Relaxed structures from a DFT study of these cases:
- an O vacancy near the interface of amorphous SiO2 on amorphous InGaZnO4
- an O vacancy with 2 N in place of 2 O beside it near the interface of amorphous SiO2 on amorphous InGaZnO4

They can include metastable forms and reference structures, such as a clean host or a free molecule. Learned potentials proposed many of the starting structures, and made any amorphous part.

A periodic cell (Ga20In20N2O147Si35Zn20, charge +4, net moment 2 μB), relaxed in HSE06:
244
Lattice="11 0 0 0 11 0 0 0 26.3236" pbc="T T T"
O 6.871 4.567 0.029
Si 9.403 10.112 0.088
O 4.725 10.326 0.137
O 7.746 10.116 0.237
Zn 8.842 2.112 0.325
O 6.771 1.923 0.449
O 9.997 0.579 0.49
Zn 0.532 5.792 0.48
O 1.673 7.447 0.55
Ga 6.27 0.172 0.732
O 1.986 2.427 0.655
O 4.664 3.702 0.681
O 2.018 10.342 0.749
In 5.466 5.828 1.03
O 9.63 6.038 0.96
O 6.746 7.497 1.091
O 10.123 9.07 1.102
In 0.871 0.857 1.552
In 8.742 7.631 1.769
O 9.2 3.264 1.854
Zn 2.951 3.674 1.928
Ga 1.031 8.694 1.887
O 1.131 4.769 2.148
O 6.081 10.898 2.518
Ga 10.73 3.695 2.739
O 4.302 5.552 2.71
Zn 4.588 9.561 2.748
O 2.739 8.618 2.863
Zn 7.914 2.572 2.99
O 0.01 7.53 3.075
O 0.627 10.315 3.084
O 0.466 2.07 3.197
O 3.583 0.073 3.513
O 6.191 2.911 3.547
O 8.211 8.668 3.473
O 3.485 2.992 3.673
Zn 3.658 7.12 3.745
O 6.908 5.562 3.758
Zn 0.866 5.95 3.824
Zn 7.556 10.439 3.75
Ga 5.324 4.502 3.865
O 8.553 1.104 4.084
In 5.086 1.288 4.071
Ga 2.188 10.091 4.082
O 5.164 8.342 4.294
O 10.334 4.521 4.397
Zn 6.872 7.439 4.439
In 10.596 0.779 4.634
In 9.941 8.264 4.717
O 2.415 6.243 4.977
Ga 2.603 2.297 5.119
In 8.392 5.022 5.129
O 6.379 0.022 5.313
O 1.626 0.753 5.409
O 4.824 4.762 5.639
O 8.474 7.021 5.595
O 9.979 10.069 5.631
O 2.218 9.184 5.652
O 4.262 1.942 6.013
Zn 5.298 9.421 5.958
O 0.185 7.144 6.062
In 7.816 1.367 6.202
O 7.37 3.508 6.231
O 1.811 3.617 6.219
Zn 10.83 3.677 6.276
Ga 3.096 5.015 6.289
O 9.912 1.915 6.359
Ga 1.918 7.602 6.485
Ga 5.5 3.549 6.92
O 9.449 4.913 7.128
O 6.167 8.099 7.173
In 1.921 10.579 7.228
O 3.154 6.508 7.426
Ga 10.098 6.668 7.45
O 4.142 10.17 7.377
Zn 9.865 9.996 7.538
Ga 4.52 0.961 7.694
O 6.126 1.875 7.718
O 3.816 3.94 7.945
O 7.875 10.61 7.923
Zn 5.208 6.625 7.979
O 9.312 8.192 8.076
Ga 7.552 8.72 8.142
Ga 8.025 4.11 8.195
O 2.757 1.232 8.336
O 6.235 4.816 8.269
O 1.716 8.657 8.258
O 0.212 0.018 8.41
Zn 10.247 1.71 8.383
Ga 2.272 3.026 8.475
O 0.414 3.299 8.641
O 0.427 6.159 8.71
O 8.41 2.356 8.758
Ga 7.121 0.899 9.147
In 2.297 6.919 9.446
O 5.246 0.385 9.531
In 4.452 9.518 9.466
Ga 10.681 4.743 9.601
O 4.435 7.538 9.588
O 8.82 5.153 9.655
Zn 4.92 4.251 9.841
O 7.308 8.26 9.933
Zn 0.837 9.525 9.918
O 2.842 3.019 10.259
O 3.453 5.532 10.647
Ga 7.849 6.494 10.573
O 2.777 10.081 10.675
O 7.753 0.374 10.798
In 2.929 1.098 10.858
O 10.326 10.182 10.93
O 6.294 5.737 11.072
O 1.395 7.927 11.142
N 5.82 2.946 11.203
O 0.433 4.9 11.251
In 8.412 9.453 11.305
Ga 4.755 6.601 11.468
O 9.603 2.36 11.569
Zn 2.298 4.257 11.608
O 8.973 7.302 11.802
Ga 10.477 0.754 11.874
O 4.794 2.381 11.853
O 1.182 1.416 12.012
In 7.643 2.054 12.075
O 4.672 8.319 12.174
In 0.156 6.831 12.399
Zn 10.571 3.696 12.61
In 2.683 9.022 12.71
O 3.524 0.569 12.987
O 6.267 0.719 13.173
Si 4.859 1.419 13.282
O 4.396 5.716 13.302
O 7.414 9.357 13.263
O 2.144 4.419 13.513
O 9.769 10.886 13.457
N 10.232 5.347 13.633
O 2.096 7.11 13.611
Zn 8.521 7.703 13.741
Ga 5.722 8.643 13.66
O 10.386 8.299 13.762
O 1.274 10.172 13.869
Si 2.885 5.764 13.991
In 1.715 1.362 14.059
O 10.903 2.498 14.138
O 8.264 2.052 14.207
Si 10.73 9.786 14.225
Zn 7.788 0.085 14.293
O 4.628 2.406 14.488
O 6.63 7.26 14.493
O 4.206 9.209 14.568
In 5.111 4.285 14.741
Si 9.583 2.46 15.078
Si 9.911 5.334 15.321
O 8.779 6.507 15.539
O 6.746 4.869 15.618
O 3.415 5.592 15.589
O 9.341 3.907 15.758
Si 7.149 6.389 15.77
O 10.315 9.895 15.794
O 2.149 1.839 15.929
O 0.232 5.694 16.144
Si 4.21 9.687 16.132
O 5.48 10.699 16.186
O 9.897 1.435 16.28
O 7.928 10.839 16.456
O 2.873 10.424 16.603
Si 9.562 10.944 16.756
O 4.436 3.782 17.004
O 4.531 8.46 17.099
Si 2.5 0.917 17.177
Si 3.535 5.141 17.179
O 6.753 7.058 17.163
Si 6.535 0.248 17.273
O 6.303 1.844 17.403
Si 0.589 5.531 17.709
O 2.087 4.9 17.793
O 3.781 1.47 18.021
Si 4.958 2.559 17.988
Si 5.399 7.427 17.971
O 4.432 6.132 18.066
O 1.281 0.811 18.211
O 0.59 7.019 18.319
O 9.915 10.705 18.289
O 10.537 4.585 18.465
O 6.486 10.543 18.709
Si 10.945 0.698 19.091
O 10.128 2.079 19.219
O 5.315 3.18 19.419
O 5.9 8.069 19.363
O 2.624 8.096 19.618
Si 10.333 3.586 19.725
Si 1.159 7.423 19.768
Si 5.923 9.611 19.918
O 4.379 9.936 20.261
O 0.32 0.114 20.528
O 3.136 4.12 20.481
O 0.195 8.486 20.495
O 0.665 3.567 20.624
O 9.065 4.077 20.613
O 1.303 6.085 20.648
Si 4.707 3.91 20.721
O 5.34 5.391 20.904
Si 3.364 8.834 20.862
Si 1.753 4.619 21.124
O 6.74 9.826 21.275
Si 0.668 9.782 21.355
O 2.241 9.625 21.703
O 4.089 7.684 21.75
O 4.955 3.024 22.042
Si 5.042 6.431 22.107
Si 8.808 4 22.205
O 7.521 3.102 22.546
O 6.472 7.015 22.53
O 1.892 4.685 22.727
O 10.897 9.846 22.747
O 8.914 8.107 22.837
Si 6.806 10.428 22.796
O 6.101 0.874 22.893
O 10.175 3.463 22.879
O 8.585 5.466 22.895
Si 6.112 2.469 23.018
O 8.393 10.684 23.047
Si 7.915 6.907 23.203
O 4.358 5.556 23.316
Si 9.471 9.538 23.372
Si 2.93 5.033 23.899
O 6.19 9.459 23.916
Si 10.582 3.458 24.438
O 5.78 2.893 24.559
O 0.724 2.338 24.699
O 2.989 3.665 24.801
O 2.393 6.299 24.768
O 7.7 6.907 24.826
O 9.724 9.534 24.962
O 2.952 0.88 25.12
O 9.117 3.172 25.141
O 10.898 4.904 25.125
O 2.922 9.042 25.076
Si 2.215 2.339 25.356
In 6.248 8.389 25.593
In 8.728 5.234 25.652
Si 2.845 7.536 25.711
Si 3.153 10.445 25.895
Si 5.94 3.231 26.126
O 4.405 7.236 26.158

A periodic cell (Ga20In20N2O147Si35Zn20, charge +3, net moment 1 μB), relaxed in HSE06:
244
Lattice="11 0 0 0 11 0 0 0 26.3236" pbc="T T T"
O 6.877 4.551 0.077
Si 9.416 10.099 0.059
O 4.728 10.325 0.134
O 7.759 10.105 0.208
Zn 8.835 2.087 0.305
O 10.009 0.569 0.448
O 6.771 1.903 0.462
Zn 0.543 5.785 0.452
O 1.984 2.427 0.632
O 1.677 7.441 0.563
Ga 6.28 0.144 0.742
O 4.659 3.685 0.696
O 2.027 10.342 0.74
O 9.647 6.028 0.939
In 5.499 5.816 1.112
O 6.788 7.47 1.078
O 10.144 9.067 1.078
In 0.872 0.854 1.536
O 9.164 3.256 1.82
In 8.789 7.623 1.772
Zn 2.929 3.686 1.919
Ga 1.027 8.693 1.906
O 1.103 4.757 2.129
O 6.093 10.845 2.52
Ga 10.693 3.682 2.707
O 4.222 5.526 2.699
Zn 4.572 9.543 2.734
O 2.72 8.617 2.876
Zn 7.874 2.562 2.96
O 10.977 7.523 3.076
O 0.631 10.326 3.063
O 0.446 2.07 3.166
O 8.204 8.64 3.45
O 3.588 0.059 3.52
O 6.152 2.855 3.544
O 3.487 3.031 3.678
O 6.802 5.482 3.702
Zn 7.602 10.423 3.742
Zn 0.834 5.929 3.803
Zn 3.609 7.094 3.752
Ga 5.186 4.403 3.87
O 8.57 1.109 4.044
In 5.109 1.219 4.139
Ga 2.179 10.101 4.106
O 5.138 8.297 4.242
O 10.261 4.524 4.343
Zn 6.83 7.382 4.353
In 10.608 0.748 4.614
In 9.899 8.201 4.751
O 2.357 6.233 4.989
Ga 2.619 2.3 5.131
In 8.296 4.973 5.104
O 6.435 10.989 5.311
O 1.64 0.747 5.385
O 8.383 6.967 5.523
O 1.925 9.135 5.617
O 9.865 10.052 5.582
O 4.773 4.747 5.662
Zn 5.311 9.361 5.91
O 4.277 1.969 6.034
O 0.099 7.067 6.116
In 7.855 1.333 6.188
O 7.318 3.441 6.221
O 1.757 3.619 6.156
Zn 10.798 3.691 6.168
O 9.936 1.917 6.319
Ga 3.044 4.996 6.321
Ga 1.838 7.559 6.495
Ga 5.431 3.462 6.906
O 4.047 10.204 7.042
O 9.415 4.865 7.1
O 6.183 8.064 7.137
In 1.96 10.524 7.232
O 3.122 6.514 7.428
Zn 9.885 9.92 7.492
Ga 10.08 6.588 7.553
Ga 4.557 0.772 7.768
O 6.065 1.844 7.803
O 7.933 10.614 7.852
O 3.723 3.916 7.954
Zn 5.188 6.638 7.97
O 9.248 8.132 8.119
Ga 7.507 8.766 8.127
Ga 7.99 4.082 8.182
Zn 10.28 1.692 8.333
O 6.189 4.761 8.265
O 1.623 8.615 8.29
O 0.21 10.989 8.321
O 2.806 1.122 8.449
Ga 2.304 2.905 8.588
O 8.43 2.33 8.705
O 0.475 3.216 8.786
O 0.445 6.098 8.763
Ga 7.176 0.851 9.106
O 5.4 0.115 9.446
In 2.354 6.944 9.473
O 8.832 5.17 9.605
O 4.468 7.452 9.631
Ga 10.699 4.689 9.67
Zn 4.813 4.108 9.772
Zn 0.738 9.415 9.888
O 7.162 8.441 9.956
O 3.044 2.9 10.331
In 5.016 9.302 10.25
Ga 7.883 6.567 10.497
O 3.439 5.456 10.696
O 7.82 0.362 10.761
O 10.43 10.34 10.898
In 2.9 0.985 10.985
O 3.106 9.996 10.986
N 5.884 3.076 11.194
O 6.455 5.789 11.212
O 1.407 7.917 11.161
O 0.432 4.871 11.337
In 8.566 9.516 11.398
O 9.586 2.476 11.544
Ga 4.806 6.427 11.511
O 9.091 7.453 11.53
Zn 2.253 4.145 11.578
Ga 10.527 0.903 11.901
O 1.2 1.598 12.015
In 7.643 2.061 11.971
O 5.008 3.011 12.216
O 4.809 8.208 12.181
In 0.181 6.795 12.458
Zn 10.219 3.945 12.68
In 2.664 8.908 12.798
O 6.197 0.81 13.023
O 3.524 1.083 13.08
O 7.412 9.409 13.236
Si 4.958 1.734 13.374
O 4.481 5.666 13.354
O 9.767 10.956 13.376
O 2.307 4.191 13.543
Zn 8.635 7.266 13.549
N 9.84 5.604 13.629
O 2.132 6.905 13.581
O 10.315 8.371 13.63
Ga 5.843 8.572 13.698
O 1.287 10.131 13.754
In 1.797 2.039 14.033
Si 2.965 5.602 14.017
O 10.795 2.654 14.087
Si 10.745 9.831 14.12
Zn 7.732 0.116 14.209
O 8.2 2.071 14.177
O 6.83 7.179 14.451
O 4.262 9.136 14.541
O 4.974 2.486 14.763
In 5.384 4.403 14.837
Si 9.502 2.525 15.061
Si 9.842 5.41 15.313
O 3.462 5.508 15.599
O 9.233 3.966 15.725
O 10.34 9.954 15.697
Si 7.255 6.588 15.944
O 2.147 2.112 15.982
O 8.871 6.585 15.956
O 6.709 5.105 16.06
O 0.272 5.578 16.069
Si 4.173 9.757 16.067
O 9.871 1.482 16.233
O 5.511 10.671 16.154
O 2.859 10.618 16.337
O 7.937 10.844 16.436
Si 9.575 10.968 16.675
Si 2.506 1.032 17.09
O 4.482 3.794 17.135
O 6.641 7.538 17.072
Si 3.574 5.131 17.207
O 4.282 8.613 17.183
Si 6.551 0.23 17.258
O 6.33 1.822 17.433
Si 0.601 5.507 17.645
O 2.115 4.923 17.805
Si 5.278 7.597 17.945
O 3.802 1.442 17.995
Si 4.987 2.527 18.032
O 4.46 6.209 17.999
O 1.301 0.819 18.125
O 9.945 10.709 18.206
O 0.59 7.003 18.255
O 10.56 4.573 18.442
O 6.453 10.535 18.703
Si 10.975 0.687 19.013
O 10.161 2.065 19.185
O 5.776 8.112 19.392
O 5.333 3.069 19.504
O 2.608 8.115 19.59
Si 10.344 3.572 19.694
Si 1.151 7.41 19.707
Si 5.867 9.652 19.936
O 4.33 9.985 20.317
O 0.361 0.081 20.44
O 0.167 8.454 20.444
O 3.134 4.083 20.478
O 0.656 3.57 20.625
O 9.058 4.032 20.577
O 1.322 6.08 20.597
Si 4.699 3.868 20.748
O 5.323 5.358 20.899
Si 3.335 8.83 20.857
Si 1.754 4.62 21.103
Si 0.636 9.755 21.299
O 6.705 9.854 21.284
O 4.065 7.666 21.727
O 2.19 9.57 21.714
O 4.923 3.026 22.103
Si 5.028 6.422 22.082
Si 8.795 3.975 22.167
O 7.507 3.079 22.525
O 6.461 7.014 22.491
O 1.894 4.718 22.709
O 10.832 9.868 22.668
O 8.571 5.454 22.823
O 8.892 8.094 22.822
Si 6.764 10.419 22.819
O 6.069 0.868 22.943
O 10.158 3.446 22.859
Si 6.104 2.465 23.045
O 8.349 10.669 23.082
Si 7.899 6.881 23.168
O 4.358 5.567 23.314
Si 9.444 9.527 23.352
Si 2.932 5.032 23.891
O 6.149 9.426 23.918
Si 10.571 3.449 24.416
O 5.806 2.908 24.584
O 0.722 2.335 24.674
O 2.991 3.649 24.77
O 2.405 6.279 24.797
O 7.682 6.858 24.79
O 9.746 9.511 24.936
O 2.948 0.868 25.102
O 9.109 3.161 25.125
O 10.887 4.896 25.098
O 2.939 9.021 25.085
Si 2.213 2.329 25.335
In 6.247 8.346 25.59
In 8.716 5.213 25.66
Si 2.861 7.521 25.738
Si 3.16 10.437 25.889
Si 5.942 3.222 26.157
O 4.417 7.217 26.199

A periodic cell (Ga20In20N2O147Si35Zn20, charge +2), relaxed in HSE06:
244
Lattice="11 0 0 0 11 0 0 0 26.3236" pbc="T T T"
O 6.882 4.524 0.009
Si 9.416 10.103 0.074
O 4.751 10.308 0.132
O 7.762 10.093 0.242
Zn 8.835 2.098 0.367
O 10.008 0.571 0.47
O 6.778 1.887 0.459
Zn 0.55 5.784 0.473
O 2.007 2.434 0.643
O 1.69 7.442 0.573
O 4.668 3.68 0.651
O 2.045 10.352 0.739
Ga 6.285 0.14 0.77
O 9.654 6.028 0.93
In 5.523 5.782 1.097
O 6.808 7.44 1.091
O 10.158 9.059 1.067
In 0.887 0.861 1.544
In 8.811 7.617 1.791
O 9.126 3.291 1.868
Zn 2.904 3.731 1.921
Ga 1.015 8.695 1.922
O 1.067 4.773 2.158
O 6.08 10.824 2.541
O 4.196 5.521 2.655
Zn 4.546 9.54 2.748
Ga 10.665 3.695 2.751
O 2.7 8.62 2.894
Zn 7.824 2.597 3.009
O 0.621 10.338 3.049
O 10.94 7.531 3.082
O 0.42 2.076 3.159
O 6.038 2.835 3.384
O 8.197 8.66 3.444
O 3.556 0.083 3.49
O 3.408 3.105 3.69
O 6.788 5.452 3.663
Zn 3.583 7.072 3.729
Ga 5.154 4.394 3.842
Zn 7.598 10.437 3.772
Zn 0.763 5.937 3.861
O 8.543 1.132 4.051
In 5.101 1.206 4.145
Ga 2.159 10.126 4.116
O 5.123 8.269 4.221
Zn 6.822 7.362 4.3
O 10.257 4.515 4.41
In 10.576 0.785 4.624
In 9.88 8.24 4.771
O 2.325 6.248 4.996
Ga 2.594 2.334 5.131
In 8.26 4.959 5.137
O 6.418 0.001 5.342
O 1.607 0.792 5.374
O 8.361 6.96 5.48
O 4.762 4.794 5.621
O 1.722 9.155 5.578
O 9.82 10.095 5.592
Zn 5.302 9.34 5.892
O 4.276 2.015 5.985
O 7.234 3.371 6.054
O 0.045 7.035 6.104
In 7.857 1.333 6.234
O 9.924 1.936 6.347
O 1.757 3.617 6.264
Zn 10.751 3.721 6.309
Ga 3.055 5.046 6.318
Ga 1.774 7.59 6.491
O 3.912 10.305 6.748
Ga 5.467 3.54 6.88
O 9.29 4.911 7.176
O 6.188 8.168 7.164
In 1.895 10.556 7.209
O 3.118 6.579 7.419
Ga 9.966 6.663 7.539
Zn 9.886 9.957 7.521
Ga 4.577 0.771 7.586
O 5.987 1.955 7.851
O 3.726 3.962 7.901
O 8.036 10.785 7.909
Zn 5.188 6.763 7.996
O 9.149 8.216 8.074
O 6.199 4.897 8.187
O 1.562 8.637 8.229
Ga 7.406 8.987 8.222
O 0.212 0.043 8.366
O 2.846 1.175 8.409
Zn 10.203 1.703 8.391
Ga 2.225 2.971 8.413
Ga 7.931 4.192 8.381
O 0.382 3.292 8.679
O 0.362 6.156 8.732
O 8.399 2.431 8.751
O 5.612 10.757 8.922
Ga 7.089 1.029 9.182
In 2.277 7.002 9.424
Zn 4.596 4.077 9.712
Ga 10.671 4.748 9.664
O 8.786 5.244 9.742
O 4.441 7.646 9.653
O 7.216 8.434 10.018
Zn 0.825 9.5 9.965
O 2.807 3.029 10.24
In 4.809 9.618 10.355
O 6.002 3.057 10.534
O 3.43 5.53 10.564
Ga 7.902 6.695 10.583
In 2.774 1.052 10.748
O 2.689 9.986 10.743
O 7.649 0.388 10.834
O 10.453 10.376 10.979
O 1.336 7.824 11.17
O 0.383 4.871 11.331
Ga 4.705 6.684 11.326
In 8.569 9.58 11.402
O 4.655 0.579 11.478
O 6.431 5.992 11.457
Zn 2.243 4.284 11.578
O 9.127 7.525 11.638
O 9.787 2.319 11.651
N 6.087 2.914 11.951
Ga 10.755 0.799 12.144
O 4.699 8.432 12.148
O 1.446 1.44 12.267
In 7.903 1.879 12.278
In 0.13 6.745 12.54
Si 5.138 1.536 12.693
Zn 10.295 3.877 12.733
In 2.562 8.883 12.73
O 4.356 5.841 13.111
In 6.082 4.663 13.171
O 7.473 9.396 13.271
O 6.277 0.796 13.511
O 3.957 2.219 13.476
O 2.201 4.381 13.523
O 9.851 10.854 13.521
N 9.726 5.517 13.617
O 2.088 6.995 13.628
Zn 8.6 7.388 13.654
Ga 5.804 8.717 13.663
O 10.356 8.262 13.842
O 1.328 10.036 13.857
Si 2.992 5.712 14.031
In 2.029 2.299 14.158
O 10.949 2.65 14.188
O 8.414 1.94 14.345
O 6.681 7.224 14.348
Si 10.81 9.731 14.28
Zn 7.79 0.012 14.452
O 4.268 9.261 14.532
O 6.569 4.78 15.101
Si 9.69 2.459 15.193
Si 9.734 5.348 15.309
O 3.441 5.633 15.577
Si 6.985 6.229 15.638
O 9.319 3.877 15.844
O 8.591 6.393 15.858
O 10.422 9.87 15.859
O 2.182 2.082 16.123
O 0.123 5.702 16.069
Si 4.225 9.732 16.099
O 5.599 10.587 16.259
O 10.072 1.42 16.364
O 2.933 10.587 16.477
O 8.04 10.841 16.534
Si 9.684 10.928 16.805
O 6.355 6.797 16.981
O 4.498 3.763 17.087
Si 3.528 5.05 17.096
O 4.344 8.477 17.083
Si 2.57 1.005 17.212
Si 6.621 0.219 17.326
O 6.376 1.808 17.435
O 2.03 4.757 17.618
Si 0.583 5.487 17.597
Si 5.17 7.368 17.904
Si 5.035 2.554 18.008
O 3.884 1.429 18.082
O 4.168 6.127 18.129
O 0.685 6.968 18.248
O 1.388 0.774 18.279
O 10.01 10.683 18.345
O 10.538 4.602 18.46
O 6.586 10.519 18.767
Si 0.034 0.691 19.127
O 10.214 2.072 19.237
O 5.849 8.031 19.229
O 5.417 3.116 19.471
O 2.674 8.132 19.57
Si 10.367 3.597 19.709
Si 1.232 7.405 19.687
Si 5.948 9.534 19.883
O 4.426 9.921 20.267
O 0.253 8.462 20.423
O 3.174 4.048 20.48
O 0.37 0.105 20.579
O 0.681 3.612 20.635
O 9.085 4.039 20.612
O 1.423 6.101 20.609
Si 4.748 3.856 20.726
Si 3.403 8.818 20.842
O 5.36 5.345 20.914
Si 1.812 4.627 21.101
Si 0.707 9.73 21.336
O 6.749 9.672 21.269
O 4.124 7.652 21.717
O 2.277 9.578 21.707
O 4.975 2.99 22.07
Si 5.068 6.401 22.097
Si 8.828 3.941 22.199
O 7.552 3.026 22.54
O 6.503 6.98 22.509
O 1.935 4.719 22.709
O 10.932 9.743 22.729
O 6.128 0.8 22.837
O 8.952 8.034 22.841
Si 6.829 10.344 22.761
O 10.193 3.411 22.885
O 8.586 5.4 22.902
Si 6.139 2.395 23.01
O 8.422 10.614 22.971
Si 7.931 6.851 23.203
O 4.392 5.558 23.332
Si 9.495 9.479 23.347
Si 2.959 5.031 23.9
O 6.24 9.409 23.924
Si 10.603 3.421 24.443
O 5.815 2.803 24.558
O 0.756 2.308 24.689
O 3.013 3.645 24.771
O 2.429 6.277 24.804
O 7.708 6.859 24.82
O 9.721 9.533 24.939
O 2.989 0.869 25.112
O 10.922 4.872 25.115
O 2.954 9.018 25.092
O 9.148 3.131 25.16
Si 2.247 2.325 25.349
In 6.276 8.348 25.615
In 8.739 5.192 25.657
Si 2.879 7.519 25.751
Si 3.181 10.433 25.896
Si 5.947 3.189 26.121
O 4.436 7.218 26.208

A periodic cell (Ga20In20N2O147Si35Zn20, charge +2), relaxed in HSE06:
244
Lattice="11 0 0 0 11 0 0 0 26.3236" pbc="T T T"
O 6.872 4.534 0.026
Si 9.402 10.093 0.068
O 7.746 10.09 0.238
O 4.699 10.333 0.202
Zn 8.819 2.078 0.309
O 6.772 1.891 0.45
O 9.992 0.564 0.451
Zn 0.575 5.784 0.469
O 1.709 7.437 0.582
O 1.988 2.427 0.654
O 4.671 3.67 0.684
O 1.983 10.346 0.736
Ga 6.272 0.142 0.762
O 9.682 6.009 0.972
In 5.541 5.795 1.138
O 6.859 7.422 1.074
O 10.158 9.06 1.061
In 0.849 0.871 1.558
O 9.143 3.271 1.804
In 8.847 7.611 1.823
Zn 2.924 3.716 1.927
Ga 1.021 8.717 1.906
O 1.096 4.77 2.154
O 6.081 10.887 2.544
Ga 10.663 3.714 2.711
O 4.2 5.537 2.678
Zn 4.534 9.597 2.719
O 2.696 8.66 2.876
Zn 7.871 2.591 2.976
O 10.937 7.551 3.079
O 0.596 10.352 3.069
O 0.401 2.094 3.173
O 8.198 8.698 3.44
O 3.551 0.11 3.502
O 6.16 2.894 3.578
O 6.775 5.525 3.65
O 3.502 3.046 3.666
Zn 3.591 7.126 3.724
Zn 0.782 5.952 3.849
Zn 7.579 10.468 3.78
Ga 5.164 4.431 3.88
O 8.542 1.154 4.085
In 5.08 1.263 4.139
Ga 2.146 10.156 4.111
O 5.115 8.343 4.22
O 10.188 4.562 4.325
Zn 6.805 7.43 4.311
In 10.572 0.799 4.662
In 9.873 8.26 4.772
O 2.337 6.312 4.964
Ga 2.578 2.356 5.119
In 8.241 5.018 5.105
O 6.399 0.028 5.333
O 1.609 0.797 5.388
O 8.335 7.013 5.493
O 1.871 9.201 5.613
O 9.841 10.096 5.627
O 4.764 4.822 5.656
Zn 5.271 9.39 5.908
O 4.239 2.008 6.016
O 1.664 3.731 5.968
O 0.067 7.076 6.086
In 7.794 1.395 6.241
Zn 10.742 3.734 6.189
O 7.273 3.534 6.273
Ga 2.992 5.051 6.284
O 9.881 1.963 6.363
Ga 1.793 7.629 6.498
Ga 5.346 3.541 6.967
O 4.01 10.247 7.041
O 9.369 4.918 7.108
O 6.133 8.099 7.146
In 1.925 10.576 7.26
O 3.079 6.577 7.408
Ga 10.045 6.637 7.541
Zn 9.879 9.957 7.551
Ga 4.522 0.848 7.705
O 6.053 1.898 7.775
O 3.607 3.986 7.806
O 7.908 10.67 7.909
Zn 5.078 6.693 7.957
O 9.193 8.171 8.078
Ga 7.459 8.818 8.133
Ga 7.949 4.117 8.194
O 1.533 8.646 8.231
O 0.189 0.049 8.366
O 2.793 1.226 8.42
Zn 10.262 1.746 8.395
O 6.117 4.746 8.381
Ga 2.31 3.014 8.642
O 8.398 2.376 8.758
O 0.454 3.292 8.775
O 0.386 6.141 8.751
Ga 7.143 0.913 9.166
O 5.356 0.193 9.389
In 2.256 7.008 9.455
O 8.767 5.218 9.624
O 4.39 7.55 9.604
Ga 10.647 4.75 9.681
O 7.128 8.488 9.95
Zn 0.888 9.597 10.005
Zn 5.179 4.287 10.159
In 4.892 9.416 10.153
O 3.038 3.021 10.345
Ga 7.823 6.66 10.483
O 3.406 5.546 10.645
O 2.834 10.052 10.608
O 7.68 0.41 10.865
In 3.02 1.058 10.907
O 10.484 10.467 11.015
O 6.308 5.868 11.1
O 1.393 7.948 11.18
O 0.398 4.921 11.335
Ga 4.679 6.65 11.43
In 8.61 9.596 11.425
O 9.041 7.504 11.531
O 9.678 2.42 11.646
Zn 2.236 4.269 11.566
O 5.042 1.947 11.706
N 5.879 3.141 11.727
Ga 10.729 0.951 12.143
O 4.771 8.417 12.108
O 1.457 1.615 12.235
In 7.716 2.033 12.184
In 0.239 6.831 12.543
Zn 10.247 3.955 12.711
O 3.797 0.106 12.802
In 2.721 9.125 12.77
Si 4.851 1.218 13.209
O 4.405 5.83 13.216
O 7.468 9.436 13.246
O 2.244 4.424 13.538
Zn 8.625 7.275 13.533
O 9.835 10.964 13.528
O 6.329 0.846 13.57
N 9.838 5.6 13.639
O 2.146 7.099 13.621
In 5.516 4.103 13.691
O 10.285 8.363 13.678
Ga 5.862 8.654 13.655
O 1.289 10.093 13.838
O 4.217 2.428 14.095
O 10.923 2.677 14.132
Si 2.981 5.796 14.058
In 1.995 2.363 14.179
O 6.769 7.147 14.241
Si 10.774 9.784 14.225
O 8.365 2.076 14.256
Zn 7.895 0.054 14.385
O 4.336 9.044 14.622
Si 9.657 2.495 15.132
O 6.506 4.769 15.276
Si 9.777 5.387 15.323
O 3.415 5.661 15.61
Si 6.996 6.25 15.61
O 9.364 3.907 15.83
O 10.37 9.852 15.808
O 8.594 6.369 15.884
O 2.073 2.061 16.133
O 0.159 5.737 16.097
Si 4.223 9.671 16.127
O 10.018 1.413 16.277
O 5.571 10.564 16.255
O 2.933 10.585 16.359
O 8.01 10.851 16.497
Si 9.653 10.927 16.755
O 6.343 7.008 16.856
O 4.444 3.737 17.067
Si 3.541 5.071 17.124
Si 2.543 0.957 17.165
Si 6.601 0.209 17.306
O 4.265 8.535 17.251
O 6.339 1.798 17.413
Si 0.587 5.513 17.632
O 2.052 4.821 17.686
Si 5.204 7.406 17.914
O 3.85 1.397 18.037
Si 4.992 2.532 17.99
O 4.284 6.102 18.129
O 1.393 0.651 18.248
O 0.636 6.987 18.296
O 9.982 10.676 18.296
O 10.551 4.595 18.464
O 6.576 10.522 18.757
Si 0.032 0.645 19.086
O 10.261 2.054 19.166
O 5.91 8.019 19.251
O 5.363 3.104 19.453
O 2.647 8.085 19.612
Si 10.386 3.562 19.688
Si 1.192 7.394 19.738
Si 5.956 9.534 19.884
O 4.421 9.888 20.253
O 3.168 4.089 20.5
O 0.227 8.46 20.475
O 0.344 0.091 20.557
O 0.687 3.575 20.636
O 9.082 3.959 20.576
Si 4.739 3.86 20.722
O 1.352 6.082 20.654
O 5.382 5.338 20.921
Si 3.394 8.803 20.853
Si 1.787 4.614 21.125
O 6.738 9.7 21.28
Si 0.701 9.743 21.351
O 4.117 7.641 21.734
O 2.276 9.591 21.707
O 4.97 2.984 22.06
Si 5.068 6.392 22.104
Si 8.826 3.933 22.165
O 7.545 3.038 22.545
O 6.489 6.989 22.541
O 1.917 4.694 22.735
O 10.931 9.783 22.749
O 8.6 5.423 22.784
O 8.943 8.054 22.813
Si 6.822 10.359 22.776
O 6.12 0.812 22.866
O 10.191 3.424 22.87
Si 6.132 2.409 23.015
O 8.416 10.63 22.983
Si 7.951 6.843 23.168
O 4.385 5.534 23.326
Si 9.488 9.489 23.343
Si 2.957 5.016 23.912
O 6.236 9.427 23.947
Si 10.595 3.44 24.429
O 5.803 2.833 24.559
O 0.739 2.321 24.692
O 3.01 3.637 24.794
O 2.446 6.271 24.817
O 7.76 6.827 24.792
O 9.694 9.506 24.939
O 2.959 0.861 25.122
O 9.132 3.152 25.134
O 10.914 4.885 25.115
O 2.959 9.015 25.11
Si 2.226 2.322 25.36
In 6.331 8.307 25.595
In 8.746 5.189 25.707
Si 2.901 7.514 25.762
Si 3.151 10.433 25.918
Si 5.938 3.2 26.126
O 4.463 7.218 26.214
